Relaxed crystal structures

Mn5Rh6Ga (Cmmm), relaxed in r2SCAN:
{"group": "Cmmm", "cell": {"a": 4.294, "b": 12.918, "c": 6.012}, "sites": [["Mn", "2a", 0, 0, 0], ["Mn", "4i", 0, 0.3323, 0], ["Mn", "4j", 0, 0.3318, 0.5], ["Rh", "4l", 0, 0.5, 0.2549], ["Rh", "8n", 0, 0.1648, 0.2525], ["Ga", "2d", 0, 0, 0.5]]}

Tc5Co6Al (Cmmm), relaxed in r2SCAN:
{"group": "Cmmm", "cell": {"a": 4.157, "b": 12.464, "c": 5.899}, "sites": [["Tc", "2a", 0, 0, 0], ["Tc", "4i", 0, 0.3321, 0], ["Tc", "4j", 0, 0.3328, 0.5], ["Co", "4l", 0, 0.5, 0.2506], ["Co", "8n", 0, 0.1654, 0.2503], ["Al", "2d", 0, 0, 0.5]]}

Mn5Rh6Al (Cmmm), relaxed in r2SCAN:
{"group": "Cmmm", "cell": {"a": 4.29, "b": 12.898, "c": 6.012}, "sites": [["Mn", "2a", 0, 0, 0], ["Mn", "4i", 0, 0.3324, 0], ["Mn", "4j", 0, 0.3322, 0.5], ["Rh", "4l", 0, 0.5, 0.2558], ["Rh", "8n", 0, 0.1644, 0.2533], ["Al", "2d", 0, 0, 0.5]]}
